Relaxed crystal structures

RbMgAu4 (Cmmm), relaxed in r2SCAN:
{"group": "Cmmm", "cell": {"a": 6.311, "b": 9.84, "c": 4.35}, "sites": [["Rb", "2a", 0, 0, 0], ["Mg", "2c", 0.5, 0, 0.5], ["Au", "4f", 0.25, 0.25, 0.5], ["Au", "4i", 0, 0.3388, 0]]}

RbLiAu4 (Cmmm), relaxed in r2SCAN:
{"group": "Cmmm", "cell": {"a": 5.931, "b": 9.893, "c": 4.383}, "sites": [["Rb", "2a", 0, 0, 0], ["Li", "2c", 0.5, 0, 0.5], ["Au", "4f", 0.25, 0.25, 0.5], ["Au", "4i", 0, 0.3459, 0]]}

RbMgPt4 (Cmmm), relaxed in r2SCAN:
{"group": "Cmmm", "cell": {"a": 5.396, "b": 9.994, "c": 4.507}, "sites": [["Rb", "2a", 0, 0, 0], ["Mg", "2c", 0.5, 0, 0.5], ["Pt", "4f", 0.25, 0.25, 0.5], ["Pt", "4i", 0, 0.2941, 0]]}

RbCaPt4 (Cmmm), relaxed in r2SCAN:
{"group": "Cmmm", "cell": {"a": 5.395, "b": 10.574, "c": 4.581}, "sites": [["Rb", "2a", 0, 0, 0], ["Ca", "2c", 0.5, 0, 0.5], ["Pt", "4f", 0.25, 0.25, 0.5], ["Pt", "4i", 0, 0.2801, 0]]}

RbSrPt4 (Cmmm), relaxed in r2SCAN:
{"group": "Cmmm", "cell": {"a": 5.4, "b": 10.924, "c": 4.617}, "sites": [["Rb", "2a", 0, 0, 0], ["Sr", "2c", 0.5, 0, 0.5], ["Pt", "4f", 0.25, 0.25, 0.5], ["Pt", "4i", 0, 0.2749, 0]]}

RbSrPt4 (Cmmm), relaxed in LDA:
{"group": "Cmmm", "cell": {"a": 5.318, "b": 10.709, "c": 4.555}, "sites": [["Rb", "2a", 0, 0, 0], ["Sr", "2c", 0.5, 0, 0.5], ["Pt", "4f", 0.25, 0.25, 0.5], ["Pt", "4i", 0, 0.2742, 0]]}

RbBaPt4 (Cmmm), relaxed in r2SCAN:
{"group": "Cmmm", "cell": {"a": 5.407, "b": 11.216, "c": 4.655}, "sites": [["Rb", "2a", 0, 0, 0], ["Ba", "2c", 0.5, 0, 0.5], ["Pt", "4f", 0.25, 0.25, 0.5], ["Pt", "4i", 0, 0.2701, 0]]}

RbPt2 (Cmmm), relaxed in r2SCAN:
{"group": "Cmmm", "cell": {"a": 5.296, "b": 11.927, "c": 4.603}, "sites": [["Rb", "2a", 0, 0, 0], ["Rb", "2c", 0.5, 0, 0.5], ["Pt", "4f", 0.25, 0.25, 0.5], ["Pt", "4i", 0, 0.2642, 0]]}

RbPt4Tl (Cmmm), relaxed in r2SCAN:
{"group": "Cmmm", "cell": {"a": 5.305, "b": 11.092, "c": 4.59}, "sites": [["Rb", "2a", 0, 0, 0], ["Tl", "2c", 0.5, 0, 0.5], ["Pt", "4f", 0.25, 0.25, 0.5], ["Pt", "4i", 0, 0.2742, 0]]}

RbPt4Tl (Cm), relaxed in LDA:
{"group": "Cm", "cell": {"a": 10.568, "b": 5.254, "c": 4.522, "beta": 92.43}, "sites": [["Rb", "2a", 0, 0, 0.08], ["Tl", "2a", 0.5086, 0, 0.5795], ["Pt", "4b", 0.2601, 0.2505, 0.5564], ["Pt", "2a", 0.2779, 0, 0.0579], ["Pt", "2a", 0.7198, 0, 0.0529]]}

RbPt4Tl (Cmmm), relaxed in LDA:
{"group": "Cmmm", "cell": {"a": 5.265, "b": 11.317, "c": 4.532}, "sites": [["Tl", "2a", 0, 0, 0], ["Rb", "2c", 0.5, 0, 0.5], ["Pt", "4f", 0.25, 0.25, 0.5], ["Pt", "4i", 0, 0.2463, 0]]}

RbPt4Pb (Cmmm), relaxed in LDA:
{"group": "Cmmm", "cell": {"a": 5.349, "b": 10.217, "c": 4.511}, "sites": [["Rb", "2a", 0, 0, 0], ["Pb", "2c", 0.5, 0, 0.5], ["Pt", "4f", 0.25, 0.25, 0.5], ["Pt", "4i", 0, 0.2888, 0]]}

RbAu4Pb (F-43m), relaxed in r2SCAN:
{"group": "F-43m", "cell": {"a": 8.159}, "sites": [["Rb", "4a", 0, 0, 0], ["Pb", "4c", 0.25, 0.25, 0.25], ["Au", "16e", 0.6248, 0.6248, 0.6248]]}
